Relaxed structures: Fm-3m Ag(100) on Fm-3m Fe3Al(100)

2 cells of Ag(100) on 1 of Fe3Al(100), with [010] along [011]; the film is strained by −0.3% and −0.3% in the plane and +0.4% along its normal. The learned potential PET-MAD placed the film on the substrate, for up to three pairs of terminations. DFT then relaxed up to 6 Å on each side of the interface, with the rest of the substrate held and the rest of the film rigid, and the same atoms of each slab alone.

The interface (12 Ag, 4 Al and 12 Fe atoms), relaxed in r2SCAN+rVV10:
28
Lattice="4.0691 0 0 0 4.0691 0 0 0 35.84" pbc="T T F"
Fe 0 0 6.841
Al 2.035 2.035 6.841
Fe 2.035 0 8.28
Fe 0 2.035 8.28
Al 0 0 9.719
Fe 2.035 2.035 9.719
Fe 2.035 0 11.157
Fe 0 2.035 11.157
Fe 0 0 12.638
Al 2.032 2.037 12.634
Fe 2.035 0.006 14.089
Fe 4.063 2.034 14.089
Fe 2.027 2.042 15.52
Al 0.002 4.068 15.524
Fe 2.038 0.011 17.096
Fe 4.058 2.031 17.097
Ag 2.027 2.041 18.931
Ag 4.067 0.002 18.966
Ag 2.029 0.004 21.005
Ag 4.062 2.039 21.003
Ag 4.062 0.005 23.031
Ag 2.026 2.039 23.024
Ag 2.027 0.005 25.058
Ag 4.062 2.039 25.058
Ag 4.059 0.004 27.114
Ag 2.025 2.038 27.114
Ag 2.024 0.005 29.132
Ag 4.059 2.039 29.132

The strained slab of Fm-3m Ag(100) alone (12 Ag atoms), relaxed in r2SCAN+rVV10:
12
Lattice="4.0691 0 0 0 4.0691 0 0 0 24" pbc="T T F"
Ag 4.058 0.012 6.904
Ag 2.023 2.047 6.904
Ag 2.024 0.011 8.922
Ag 4.058 2.046 8.922
Ag 4.06 0.011 10.977
Ag 2.026 2.046 10.977
Ag 2.027 0.011 13.023
Ag 4.061 2.046 13.023
Ag 4.059 0.01 15.079
Ag 2.024 2.044 15.079
Ag 2.024 0.011 17.096
Ag 4.058 2.046 17.096

The interface (12 Ag, 4 Al and 12 Fe atoms), relaxed in r2SCAN+rVV10:
28
Lattice="4.0691 0 0 0 4.0691 0 0 0 35.84" pbc="T T F"
Fe 2.035 0 6.84
Fe 0 2.035 6.84
Al 0 0 8.278
Fe 2.035 2.035 8.278
Fe 2.035 0 9.717
Fe 0 2.035 9.717
Fe 0 0 11.156
Al 2.035 2.035 11.156
Fe 2.035 0.001 12.615
Fe 0.001 2.035 12.615
Al 0.001 0.002 14.077
Fe 2.035 2.036 14.083
Fe 2.036 0.002 15.524
Fe 0.001 2.037 15.523
Fe 0.002 0.003 16.875
Al 2.036 2.038 16.984
Ag 2.037 0.004 18.787
Ag 0.003 2.039 18.787
Ag 0.004 0.006 20.846
Ag 2.039 2.04 20.853
Ag 2.039 0.007 22.877
Ag 0.005 2.041 22.877
Ag 0.005 0.007 24.914
Ag 2.04 2.041 24.914
Ag 2.037 0.005 26.97
Ag 0.002 2.04 26.97
Ag 0.002 0.007 28.987
Ag 2.036 2.041 28.987

The slab of Fm-3m Fe3Al(100) alone (4 Al and 12 Fe atoms), relaxed in r2SCAN+rVV10:
16
Lattice="4.0691 0 0 0 4.0691 0 0 0 24" pbc="T T F"
Fe 2.035 0 6.965
Fe 0 2.035 6.965
Al 0 0 8.403
Fe 2.035 2.035 8.403
Fe 2.035 0 9.842
Fe 0 2.035 9.842
Fe 0 0 11.281
Al 2.035 2.035 11.281
Fe 2.035 0 12.736
Fe 0 2.035 12.736
Al 0 0 14.187
Fe 2.034 2.035 14.193
Fe 2.035 0 15.646
Fe 0 2.034 15.646
Fe 0 0 16.959
Al 2.035 2.034 17.033
